Relaxed structures from a DFT study of As on C's site at the coherent twin boundary on (111) in C (Fd-3m)

They can include metastable forms and reference structures, such as a clean host or a free molecule. Learned potentials proposed many of the starting structures, and made any amorphous part.

A guest at one site (AsC431, charge +1), relaxed in r2SCAN:
432
Lattice="7.5515 -4.3599 0 0 8.7197 0 0 0 37.0507" pbc="T T T"
C 3.784 -2.185 1.513
C 6.274 -2.127 1.52
As 0.001 0 1.51
C 2.573 -0.01 1.52
C 5.035 0 1.516
C 6.257 2.137 1.52
C 1.278 2.233 1.52
C 3.769 2.175 1.513
C 4.979 4.349 1.52
C 0.001 4.368 1.513
C 2.518 4.36 1.516
C 1.296 6.497 1.52
C 5.031 -2.905 2.04
C 3.808 -0.732 2.034
C 6.282 -0.696 2.034
C 5.014 1.428 2.034
C 2.521 1.455 2.04
C 3.744 3.628 2.034
C 1.271 3.664 2.034
C 0.001 5.809 2.04
C 2.538 5.788 2.034
C 1.437 -0.829 2.106
C 0.001 1.658 2.106
C 6.116 3.531 2.106
C 5.031 -2.905 3.586
C 1.295 -0.748 3.623
C 3.785 -0.729 3.589
C 6.291 -0.718 3.589
C 5.028 1.447 3.589
C 0.001 1.495 3.623
C 2.521 1.455 3.586
C 1.261 3.642 3.589
C 3.767 3.631 3.589
C 6.257 3.612 3.623
C 0.001 5.809 3.586
C 2.524 5.806 3.589
C 6.285 -3.628 4.105
C 2.538 -1.465 4.128
C 5.038 -1.451 4.103
C 1.268 0.732 4.105
C 3.777 0.723 4.103
C 6.29 0.728 4.103
C 0.001 2.93 4.128
C 2.515 2.908 4.103
C 5.015 2.895 4.128
C 1.262 5.088 4.103
C 3.776 5.083 4.103
C 0.001 7.256 4.105
C 6.292 -3.632 5.646
C 5.037 -1.453 5.646
C 1.261 0.727 5.646
C 3.775 0.725 5.646
C 6.293 0.728 5.646
C 2.516 2.906 5.646
C 1.26 5.088 5.646
C 3.777 5.085 5.646
C 0.001 7.264 5.646
C 2.528 -1.459 5.657
C 0.001 2.918 5.657
C 5.025 2.9 5.657
C 3.781 -2.183 6.166
C 6.294 -2.177 6.161
C 0.001 0 6.156
C 2.52 -0.002 6.161
C 5.035 0 6.159
C 1.259 2.183 6.161
C 3.771 2.177 6.166
C 6.291 2.178 6.161
C 0.001 4.365 6.166
C 2.518 4.36 6.159
C 5.033 4.358 6.161
C 1.262 6.538 6.161
C 3.779 -2.182 7.701
C 6.293 -2.18 7.699
C 0.001 0 7.697
C 2.518 0 7.699
C 5.035 0 7.698
C 1.259 2.18 7.699
C 3.774 2.178 7.701
C 6.293 2.18 7.699
C 0.001 4.363 7.701
C 2.518 4.36 7.698
C 5.035 4.36 7.699
C 1.259 6.539 7.699
C 5.036 -2.907 8.217
C 1.259 -0.727 8.214
C 3.777 -0.727 8.215
C 6.293 -0.726 8.215
C 0.001 1.453 8.214
C 2.517 1.453 8.217
C 5.034 1.453 8.215
C 1.259 3.634 8.215
C 3.776 3.633 8.215
C 6.293 3.633 8.214
C 0.001 5.814 8.217
C 2.518 5.813 8.215
C 5.035 -2.907 9.779
C 1.259 -0.727 9.778
C 3.776 -0.727 9.779
C 6.293 -0.727 9.779
C 0.001 1.453 9.778
C 2.517 1.453 9.779
C 5.035 1.453 9.779
C 1.259 3.633 9.779
C 3.776 3.633 9.779
C 6.294 3.633 9.778
C 0.001 5.814 9.779
C 2.518 5.813 9.779
C 3.776 -2.18 10.295
C 6.294 -2.18 10.295
C 0.001 0 10.294
C 2.518 0 10.295
C 5.035 0 10.295
C 1.259 2.18 10.295
C 3.776 2.18 10.295
C 6.293 2.18 10.295
C 0.001 4.36 10.295
C 2.518 4.36 10.295
C 5.035 4.36 10.295
C 1.259 6.54 10.295
C 3.776 -2.18 11.833
C 6.294 -2.18 11.833
C 0.001 0 11.832
C 2.518 0 11.833
C 5.035 0 11.833
C 1.259 2.18 11.833
C 3.776 2.18 11.833
C 6.293 2.18 11.833
C 0.001 4.36 11.833
C 2.518 4.36 11.833
C 5.035 4.36 11.833
C 1.259 6.54 11.833
C 6.293 -3.633 12.345
C 2.518 -1.453 12.345
C 5.035 -1.453 12.345
C 1.259 0.726 12.345
C 3.776 0.726 12.345
C 6.293 0.727 12.345
C 0.001 2.906 12.345
C 2.518 2.906 12.345
C 5.035 2.906 12.345
C 1.259 5.086 12.345
C 3.776 5.086 12.345
C 0.001 7.266 12.345
C 6.293 -3.633 13.884
C 2.518 -1.453 13.884
C 5.035 -1.453 13.884
C 1.259 0.726 13.884
C 3.776 0.726 13.884
C 6.293 0.727 13.884
C 0.001 2.906 13.884
C 2.518 2.906 13.884
C 5.035 2.906 13.884
C 1.259 5.086 13.884
C 3.776 5.086 13.884
C 0.001 7.266 13.884
C 5.035 -2.907 14.396
C 1.259 -0.727 14.396
C 3.776 -0.727 14.396
C 6.293 -0.727 14.396
C 0.001 1.453 14.396
C 2.518 1.453 14.396
C 5.035 1.453 14.396
C 1.259 3.633 14.396
C 3.776 3.633 14.396
C 6.293 3.633 14.396
C 0.001 5.813 14.396
C 2.518 5.813 14.396
C 5.035 -2.907 15.935
C 1.259 -0.727 15.935
C 3.776 -0.727 15.935
C 6.293 -0.727 15.935
C 0.001 1.453 15.935
C 2.518 1.453 15.935
C 5.035 1.453 15.935
C 1.259 3.633 15.935
C 3.776 3.633 15.935
C 6.293 3.633 15.935
C 0.001 5.813 15.935
C 2.518 5.813 15.935
C 3.776 -2.18 16.448
C 6.293 -2.18 16.448
C 0.001 0 16.448
C 2.518 0 16.448
C 5.035 0 16.448
C 1.259 2.18 16.448
C 3.776 2.18 16.448
C 6.293 2.18 16.448
C 0.001 4.36 16.448
C 2.518 4.36 16.448
C 5.035 4.36 16.448
C 1.259 6.54 16.448
C 3.776 -2.18 17.987
C 6.293 -2.18 17.987
C 0.001 0 17.987
C 2.518 0 17.987
C 5.035 0 17.987
C 1.259 2.18 17.987
C 3.776 2.18 17.987
C 6.293 2.18 17.987
C 0.001 4.36 17.987
C 2.518 4.36 17.987
C 5.035 4.36 17.987
C 1.259 6.54 17.987
C 6.293 -3.633 18.499
C 2.518 -1.453 18.499
C 5.035 -1.453 18.499
C 1.259 0.726 18.499
C 3.776 0.726 18.499
C 6.293 0.726 18.499
C 0.001 2.906 18.499
C 2.518 2.906 18.499
C 5.035 2.906 18.499
C 1.259 5.086 18.499
C 3.776 5.086 18.499
C 0.001 7.266 18.499
C 6.293 -3.633 20.038
C 2.518 -1.453 20.038
C 5.035 -1.453 20.038
C 1.259 0.726 20.038
C 3.776 0.726 20.038
C 6.293 0.726 20.038
C 0.001 2.906 20.038
C 2.518 2.906 20.038
C 5.035 2.906 20.038
C 1.259 5.086 20.038
C 3.776 5.086 20.038
C 0.001 7.266 20.038
C 5.035 -2.907 20.551
C 1.259 -0.727 20.551
C 3.776 -0.727 20.551
C 6.293 -0.727 20.551
C 0.001 1.453 20.551
C 2.518 1.453 20.551
C 5.035 1.453 20.551
C 1.259 3.633 20.551
C 3.776 3.633 20.551
C 6.293 3.633 20.551
C 0.001 5.813 20.551
C 2.518 5.813 20.551
C 5.035 -2.907 22.09
C 1.259 -0.727 22.09
C 3.776 -0.727 22.09
C 6.293 -0.727 22.09
C 0.001 1.453 22.09
C 2.518 1.453 22.09
C 5.035 1.453 22.09
C 1.259 3.633 22.09
C 3.776 3.633 22.09
C 6.293 3.633 22.09
C 0.001 5.813 22.09
C 2.518 5.813 22.09
C 3.776 -2.18 22.602
C 6.293 -2.18 22.602
C 0.001 0 22.602
C 2.518 0 22.602
C 5.035 0 22.602
C 1.259 2.18 22.602
C 3.776 2.18 22.602
C 6.293 2.18 22.602
C 0.001 4.36 22.602
C 2.518 4.36 22.602
C 5.035 4.36 22.602
C 1.259 6.54 22.602
C 3.776 -2.18 24.141
C 6.293 -2.18 24.141
C 0.001 0 24.141
C 2.518 0 24.141
C 5.035 0 24.141
C 1.259 2.18 24.141
C 3.776 2.18 24.141
C 6.293 2.18 24.141
C 0.001 4.36 24.141
C 2.518 4.36 24.141
C 5.035 4.36 24.141
C 1.259 6.54 24.141
C 6.293 -3.633 24.654
C 2.518 -1.453 24.654
C 5.035 -1.453 24.654
C 1.259 0.726 24.654
C 3.776 0.726 24.654
C 6.293 0.726 24.654
C 0.001 2.906 24.654
C 2.518 2.906 24.654
C 5.035 2.906 24.654
C 1.259 5.086 24.654
C 3.776 5.086 24.654
C 0.001 7.266 24.654
C 6.293 -3.633 26.191
C 2.518 -1.453 26.191
C 5.035 -1.453 26.191
C 1.259 0.726 26.191
C 3.776 0.726 26.191
C 6.293 0.726 26.191
C 0.001 2.906 26.191
C 2.518 2.906 26.191
C 5.035 2.906 26.191
C 1.259 5.086 26.191
C 3.776 5.086 26.191
C 0.001 7.266 26.191
C 5.035 -2.907 26.707
C 1.259 -0.727 26.707
C 3.776 -0.727 26.707
C 6.293 -0.727 26.707
C 0.001 1.453 26.707
C 2.518 1.453 26.707
C 5.035 1.453 26.707
C 1.259 3.633 26.707
C 3.776 3.633 26.707
C 6.293 3.633 26.707
C 0.001 5.813 26.707
C 2.518 5.813 26.707
C 5.035 -2.907 28.271
C 1.259 -0.727 28.27
C 3.776 -0.727 28.27
C 6.293 -0.727 28.27
C 0.001 1.453 28.27
C 2.518 1.453 28.271
C 5.035 1.453 28.27
C 1.259 3.633 28.27
C 3.776 3.633 28.27
C 6.294 3.633 28.27
C 0.001 5.813 28.271
C 2.518 5.813 28.27
C 6.293 -3.633 28.787
C 2.517 -1.453 28.786
C 5.035 -1.453 28.786
C 1.259 0.726 28.787
C 3.777 0.727 28.786
C 6.293 0.726 28.786
C 0.001 2.906 28.786
C 2.518 2.907 28.786
C 5.035 2.907 28.786
C 1.259 5.086 28.786
C 3.776 5.086 28.786
C 0.001 7.266 28.787
C 6.293 -3.633 30.325
C 2.517 -1.453 30.323
C 5.034 -1.453 30.324
C 1.259 0.727 30.325
C 3.777 0.727 30.324
C 6.293 0.726 30.324
C 0.001 2.906 30.323
C 2.518 2.907 30.324
C 5.035 2.907 30.323
C 1.259 5.086 30.324
C 3.776 5.087 30.324
C 0.001 7.266 30.325
C 3.775 -2.179 30.836
C 6.293 -2.18 30.837
C 0.001 0 30.837
C 2.518 0 30.837
C 5.035 0 30.838
C 1.26 2.18 30.837
C 3.778 2.181 30.836
C 6.293 2.179 30.837
C 0.001 4.358 30.836
C 2.518 4.36 30.838
C 5.034 4.36 30.837
C 1.259 6.539 30.837
C 3.774 -2.179 32.375
C 6.292 -2.179 32.375
C 0.001 0 32.377
C 2.52 0 32.375
C 5.035 0 32.378
C 1.261 2.181 32.375
C 3.778 2.181 32.375
C 6.293 2.178 32.375
C 0.001 4.357 32.375
C 2.518 4.36 32.378
C 5.033 4.36 32.375
C 1.26 6.538 32.375
C 5.03 -2.904 32.884
C 1.261 -0.728 32.887
C 3.776 -0.726 32.891
C 6.293 -0.727 32.891
C 0.001 1.456 32.887
C 2.523 1.456 32.884
C 5.035 1.453 32.891
C 1.26 3.633 32.891
C 3.776 3.633 32.891
C 6.291 3.632 32.887
C 0.001 5.807 32.884
C 2.517 5.813 32.891
C 5.026 -2.902 34.419
C 1.264 -0.73 34.423
C 3.777 -0.726 34.434
C 6.292 -0.727 34.434
C 0.001 1.459 34.423
C 2.527 1.458 34.419
C 5.035 1.452 34.434
C 1.26 3.633 34.434
C 3.775 3.634 34.434
C 6.288 3.63 34.423
C 0.001 5.803 34.419
C 2.517 5.812 34.434
C 6.275 -3.623 34.919
C 2.521 -1.455 34.947
C 5.034 -1.452 34.947
C 1.277 0.737 34.919
C 3.778 0.727 34.947
C 6.293 0.725 34.947
C 0.001 2.91 34.947
C 2.519 2.908 34.947
C 5.032 2.905 34.947
C 1.26 5.085 34.947
C 3.774 5.087 34.947
C 0.001 7.245 34.919
C 6.271 -3.62 36.443
C 1.282 0.739 36.443
C 0.001 7.24 36.443
C 2.524 -1.457 36.493
C 5.034 -1.451 36.494
C 3.778 0.726 36.494
C 6.292 0.725 36.494
C 0.001 2.914 36.493
C 2.518 2.908 36.494
C 5.029 2.903 36.493
C 1.261 5.085 36.494
C 3.774 5.086 36.494
C 0.001 0 36.794
C 3.781 -2.183 37.014
C 6.295 -2.169 37.007
C 2.526 -0.006 37.007
C 5.035 0 37.013
C 1.258 2.191 37.007
C 3.771 2.177 37.014
C 6.284 2.175 37.007
C 0.001 4.365 37.014
C 2.518 4.36 37.013
C 5.026 4.353 37.007
C 1.269 6.535 37.007

A guest at one site (AsC431, charge +1), relaxed in r2SCAN:
432
Lattice="7.5515 -4.3599 0 0 8.7197 0 0 0 37.0507" pbc="T T T"
C 3.771 -2.177 1.521
C 6.283 -2.175 1.528
C 2.526 0.006 1.528
C 5.035 0 1.522
C 1.269 2.184 1.528
C 3.781 2.183 1.521
C 6.294 2.169 1.528
C 0 4.354 1.521
C 2.518 4.36 1.522
C 5.026 4.366 1.528
C 1.258 6.529 1.528
C 0 0 1.741
C 5.028 -2.903 2.043
C 3.778 -0.726 2.042
C 6.292 -0.725 2.042
C 2.524 1.457 2.043
C 5.034 1.451 2.042
C 1.26 3.635 2.042
C 3.774 3.634 2.042
C 0 5.806 2.043
C 2.518 5.811 2.042
C 1.281 -0.74 2.093
C 0 1.479 2.093
C 6.271 3.62 2.093
C 5.032 -2.905 3.589
C 1.277 -0.737 3.617
C 3.778 -0.727 3.589
C 6.293 -0.725 3.589
C 0 1.474 3.617
C 2.52 1.455 3.589
C 5.034 1.452 3.589
C 1.26 3.635 3.589
C 3.774 3.633 3.589
C 6.275 3.623 3.617
C 0 5.81 3.589
C 2.519 5.812 3.589
C 6.288 -3.63 4.112
C 2.526 -1.458 4.116
C 5.035 -1.452 4.102
C 1.264 0.73 4.112
C 3.777 0.726 4.102
C 6.292 0.726 4.102
C 0 2.917 4.116
C 2.517 2.908 4.102
C 5.026 2.901 4.116
C 1.26 5.086 4.102
C 3.775 5.086 4.102
C 0 7.26 4.112
C 6.291 -3.632 5.649
C 5.035 -1.453 5.645
C 1.261 0.728 5.649
C 3.776 0.726 5.645
C 6.293 0.727 5.645
C 2.517 2.907 5.645
C 1.259 5.087 5.645
C 3.776 5.086 5.645
C 0 7.264 5.649
C 2.523 -1.456 5.651
C 0 2.913 5.651
C 5.03 2.904 5.651
C 3.778 -2.181 6.161
C 6.293 -2.178 6.161
C 0 0 6.159
C 2.52 -0.001 6.161
C 5.035 0 6.158
C 1.259 2.182 6.161
C 3.774 2.179 6.161
C 6.292 2.179 6.161
C 0 4.362 6.161
C 2.518 4.36 6.158
C 5.033 4.359 6.161
C 1.261 6.538 6.161
C 3.778 -2.181 7.698
C 6.293 -2.179 7.698
C 0 0 7.697
C 2.518 0 7.698
C 5.035 0 7.697
C 1.259 2.181 7.698
C 3.775 2.179 7.698
C 6.293 2.179 7.698
C 0 4.362 7.698
C 2.518 4.36 7.697
C 5.034 4.36 7.698
C 1.259 6.539 7.698
C 5.035 -2.907 8.215
C 1.259 -0.727 8.213
C 3.777 -0.727 8.214
C 6.293 -0.726 8.214
C 0 1.454 8.213
C 2.517 1.453 8.215
C 5.034 1.453 8.214
C 1.259 3.634 8.214
C 3.776 3.633 8.214
C 6.293 3.633 8.213
C 0 5.813 8.215
C 2.518 5.813 8.214
C 5.035 -2.907 9.777
C 1.259 -0.727 9.777
C 3.776 -0.727 9.777
C 6.293 -0.726 9.777
C 0 1.453 9.777
C 2.517 1.453 9.777
C 5.035 1.453 9.777
C 1.259 3.633 9.777
C 3.776 3.633 9.777
C 6.293 3.633 9.777
C 0 5.813 9.777
C 2.518 5.813 9.777
C 3.776 -2.18 10.293
C 6.293 -2.18 10.293
C 0 0 10.293
C 2.518 0 10.293
C 5.035 0 10.293
C 1.259 2.18 10.293
C 3.776 2.18 10.293
C 6.293 2.18 10.293
C 0 4.36 10.293
C 2.518 4.36 10.293
C 5.035 4.36 10.293
C 1.259 6.54 10.293
C 3.776 -2.18 11.831
C 6.293 -2.18 11.831
C 0 0 11.831
C 2.518 0 11.831
C 5.035 0 11.831
C 1.259 2.18 11.831
C 3.776 2.18 11.831
C 6.293 2.18 11.831
C 0 4.36 11.831
C 2.518 4.36 11.831
C 5.035 4.36 11.831
C 1.259 6.54 11.831
C 6.293 -3.633 12.343
C 2.518 -1.453 12.343
C 5.035 -1.453 12.343
C 1.259 0.727 12.343
C 3.776 0.727 12.343
C 6.293 0.727 12.343
C 0 2.907 12.343
C 2.518 2.907 12.343
C 5.035 2.907 12.343
C 1.259 5.087 12.343
C 3.776 5.087 12.343
C 0 7.266 12.343
C 6.293 -3.633 13.882
C 2.518 -1.453 13.882
C 5.035 -1.453 13.882
C 1.259 0.727 13.882
C 3.776 0.727 13.882
C 6.293 0.727 13.882
C 0 2.907 13.882
C 2.518 2.907 13.882
C 5.035 2.907 13.882
C 1.259 5.087 13.882
C 3.776 5.087 13.882
C 0 7.266 13.882
C 5.035 -2.907 14.395
C 1.259 -0.727 14.395
C 3.776 -0.727 14.395
C 6.293 -0.727 14.395
C 0 1.453 14.395
C 2.518 1.453 14.395
C 5.035 1.453 14.395
C 1.259 3.633 14.395
C 3.776 3.633 14.395
C 6.293 3.633 14.395
C 0 5.813 14.395
C 2.518 5.813 14.395
C 5.035 -2.907 15.934
C 1.259 -0.727 15.934
C 3.776 -0.727 15.934
C 6.293 -0.727 15.934
C 0 1.453 15.934
C 2.518 1.453 15.934
C 5.035 1.453 15.934
C 1.259 3.633 15.934
C 3.776 3.633 15.934
C 6.293 3.633 15.934
C 0 5.813 15.934
C 2.518 5.813 15.934
C 3.776 -2.18 16.446
C 6.293 -2.18 16.446
C 0 0 16.446
C 2.518 0 16.446
C 5.035 0 16.446
C 1.259 2.18 16.446
C 3.776 2.18 16.446
C 6.293 2.18 16.446
C 0 4.36 16.446
C 2.518 4.36 16.446
C 5.035 4.36 16.446
C 1.259 6.54 16.446
C 3.776 -2.18 17.985
C 6.293 -2.18 17.985
C 0 0 17.985
C 2.518 0 17.985
C 5.035 0 17.985
C 1.259 2.18 17.985
C 3.776 2.18 17.985
C 6.293 2.18 17.985
C 0 4.36 17.985
C 2.518 4.36 17.985
C 5.035 4.36 17.985
C 1.259 6.54 17.985
C 6.293 -3.633 18.497
C 2.518 -1.453 18.497
C 5.035 -1.453 18.497
C 1.259 0.727 18.497
C 3.776 0.727 18.497
C 6.293 0.727 18.497
C 0 2.907 18.497
C 2.518 2.907 18.497
C 5.035 2.907 18.497
C 1.259 5.087 18.497
C 3.776 5.087 18.497
C 0 7.266 18.497
C 6.293 -3.633 20.036
C 2.518 -1.453 20.036
C 5.035 -1.453 20.036
C 1.259 0.727 20.036
C 3.776 0.727 20.036
C 6.293 0.727 20.036
C 0 2.907 20.036
C 2.518 2.907 20.036
C 5.035 2.907 20.036
C 1.259 5.087 20.036
C 3.776 5.087 20.036
C 0 7.266 20.036
C 5.035 -2.907 20.549
C 1.259 -0.727 20.549
C 3.776 -0.727 20.549
C 6.293 -0.727 20.549
C 0 1.453 20.549
C 2.518 1.453 20.549
C 5.035 1.453 20.549
C 1.259 3.633 20.549
C 3.776 3.633 20.549
C 6.293 3.633 20.549
C 0 5.813 20.549
C 2.518 5.813 20.549
C 5.035 -2.907 22.088
C 1.259 -0.727 22.088
C 3.776 -0.727 22.088
C 6.293 -0.727 22.088
C 0 1.453 22.088
C 2.518 1.453 22.088
C 5.035 1.453 22.088
C 1.259 3.633 22.088
C 3.776 3.633 22.088
C 6.293 3.633 22.088
C 0 5.813 22.088
C 2.518 5.813 22.088
C 3.776 -2.18 22.6
C 6.293 -2.18 22.6
C 0 0 22.6
C 2.518 0 22.6
C 5.035 0 22.6
C 1.259 2.18 22.6
C 3.776 2.18 22.6
C 6.293 2.18 22.6
C 0 4.36 22.6
C 2.518 4.36 22.6
C 5.035 4.36 22.6
C 1.259 6.54 22.6
C 3.776 -2.18 24.139
C 6.293 -2.18 24.139
C 0 0 24.139
C 2.518 0 24.139
C 5.035 0 24.139
C 1.259 2.18 24.139
C 3.776 2.18 24.139
C 6.293 2.18 24.139
C 0 4.36 24.139
C 2.518 4.36 24.139
C 5.035 4.36 24.139
C 1.259 6.54 24.139
C 6.293 -3.633 24.652
C 2.518 -1.453 24.652
C 5.035 -1.453 24.652
C 1.259 0.727 24.652
C 3.776 0.727 24.652
C 6.293 0.727 24.652
C 0 2.907 24.652
C 2.518 2.907 24.652
C 5.035 2.907 24.652
C 1.259 5.087 24.652
C 3.776 5.087 24.652
C 0 7.266 24.652
C 6.293 -3.633 26.189
C 2.518 -1.453 26.19
C 5.035 -1.453 26.19
C 1.259 0.727 26.189
C 3.776 0.727 26.19
C 6.293 0.727 26.19
C 0 2.907 26.19
C 2.518 2.907 26.19
C 5.035 2.907 26.19
C 1.259 5.087 26.19
C 3.776 5.087 26.19
C 0 7.266 26.189
C 5.035 -2.907 26.706
C 1.259 -0.727 26.705
C 3.776 -0.727 26.705
C 6.293 -0.727 26.705
C 0 1.453 26.705
C 2.518 1.453 26.706
C 5.035 1.453 26.705
C 1.259 3.633 26.705
C 3.776 3.633 26.705
C 6.293 3.633 26.705
C 0 5.813 26.706
C 2.518 5.813 26.705
C 5.035 -2.907 28.269
C 1.259 -0.727 28.269
C 3.776 -0.727 28.268
C 6.293 -0.727 28.268
C 0 1.453 28.269
C 2.518 1.453 28.269
C 5.035 1.453 28.268
C 1.259 3.633 28.268
C 3.776 3.633 28.268
C 6.294 3.633 28.269
C 0 5.813 28.269
C 2.517 5.813 28.268
C 6.294 -3.633 28.785
C 2.517 -1.453 28.784
C 5.035 -1.453 28.785
C 1.259 0.727 28.785
C 3.776 0.727 28.785
C 6.293 0.726 28.785
C 0 2.906 28.784
C 2.518 2.907 28.785
C 5.035 2.907 28.784
C 1.259 5.086 28.785
C 3.776 5.087 28.785
C 0 7.267 28.785
C 6.293 -3.633 30.324
C 2.517 -1.453 30.321
C 5.034 -1.453 30.323
C 1.259 0.727 30.324
C 3.777 0.727 30.323
C 6.293 0.726 30.323
C 0 2.906 30.321
C 2.518 2.907 30.323
C 5.036 2.907 30.321
C 1.259 5.086 30.323
C 3.775 5.087 30.323
C 0 7.266 30.324
C 3.773 -2.178 30.833
C 6.293 -2.18 30.835
C 0 0 30.838
C 2.518 0 30.835
C 5.035 0 30.836
C 1.259 2.18 30.835
C 3.779 2.182 30.833
C 6.293 2.18 30.835
C 0 4.357 30.833
C 2.518 4.36 30.836
C 5.035 4.36 30.835
C 1.259 6.54 30.835
C 3.771 -2.177 32.37
C 6.291 -2.179 32.374
C 0 0 32.38
C 2.52 0.001 32.374
C 5.035 0 32.376
C 1.261 2.181 32.374
C 3.781 2.183 32.37
C 6.293 2.177 32.374
C 0 4.354 32.37
C 2.518 4.36 32.376
C 5.032 4.361 32.374
C 1.259 6.537 32.374
C 5.024 -2.901 32.878
C 1.261 -0.728 32.889
C 3.775 -0.725 32.889
C 6.292 -0.728 32.889
C 0 1.455 32.889
C 2.528 1.459 32.878
C 5.036 1.453 32.889
C 1.26 3.632 32.889
C 3.777 3.635 32.889
C 6.292 3.632 32.889
C 0 5.801 32.878
C 2.516 5.813 32.889
C 5.014 -2.895 34.408
C 1.268 -0.732 34.431
C 3.776 -0.723 34.432
C 6.29 -0.728 34.432
C 0 1.463 34.431
C 2.538 1.465 34.408
C 5.038 1.451 34.432
C 1.262 3.632 34.432
C 3.776 3.637 34.432
C 6.285 3.628 34.431
C 0 5.79 34.408
C 2.515 5.811 34.432
C 6.257 -3.612 34.913
C 5.028 -1.447 34.947
C 1.295 0.748 34.913
C 3.785 0.729 34.947
C 6.291 0.718 34.947
C 2.524 2.913 34.947
C 1.261 5.077 34.947
C 3.767 5.089 34.947
C 0 7.225 34.913
C 2.521 -1.455 34.95
C 0 2.911 34.95
C 5.031 2.905 34.95
C 6.116 -3.531 36.43
C 1.436 0.829 36.43
C 0 7.062 36.43
C 2.521 -1.455 36.496
C 5.014 -1.428 36.502
C 3.808 0.732 36.502
C 6.282 0.696 36.502
C 0 2.911 36.496
C 2.538 2.932 36.502
C 5.031 2.904 36.496
C 1.27 5.056 36.502
C 3.744 5.092 36.502
C 3.769 -2.175 37.022
C 6.257 -2.137 37.016
As 0.001 0 37.026
C 2.573 0.01 37.016
C 5.035 0 37.02
C 6.274 2.127 37.016
C 1.296 2.223 37.016
C 3.784 2.184 37.022
C 0 4.351 37.022
C 2.518 4.36 37.02
C 4.979 4.37 37.016
C 1.278 6.487 37.016
